Relaxed surfaces of WHfZr2C4 (R-3m)

Miller indices refer to the conventional cell with roughly a = 3.2 Å, c = 32.0 Å. A slab's termination, or an adsorbate's site, needn't be the most stable one. Unless it was free, the lattice is the bulk crystal's, which may come from another functional.

A (01-18) slab (20 C, 5 Hf, 5 W and 10 Zr atoms), relaxed in r2SCAN:
40
Lattice="3.2489 0 0 0 12.9908 0 0 0 24.3494" pbc="T T F"
C 0 12.986 7.525
Hf 1.624 1.653 7.613
C 0 3.292 7.566
C 0 6.617 7.642
C 0 9.56 7.569
Zr 1.624 11.309 7.587
Zr 1.624 4.964 7.68
W 1.624 8.088 7.876
C 1.624 1.652 9.821
C 1.624 8.045 9.836
C 1.624 11.356 9.823
Hf 0 0.017 9.857
Zr 0 3.315 9.912
C 1.624 5 9.933
Zr 0 9.739 9.929
W 0 6.468 9.979
C 0 0.003 12.136
C 0 6.371 12.126
Zr 1.624 1.672 12.193
C 0 3.36 12.224
W 1.624 4.865 12.175
Zr 1.624 8.059 12.156
C 0 9.728 12.213
Hf 1.624 11.361 12.175
W 0 3.262 14.371
C 1.624 4.731 14.417
Zr 0 6.416 14.437
Zr 0 12.982 14.42
C 1.624 1.686 14.513
C 1.624 8.079 14.529
Hf 0 9.714 14.493
C 1.624 11.365 14.527
W 1.624 1.643 16.474
C 0 3.114 16.707
Zr 1.624 4.766 16.669
Hf 1.624 8.078 16.737
C 0 0.171 16.78
C 0 6.439 16.783
C 0 9.736 16.824
Zr 1.624 11.413 16.762
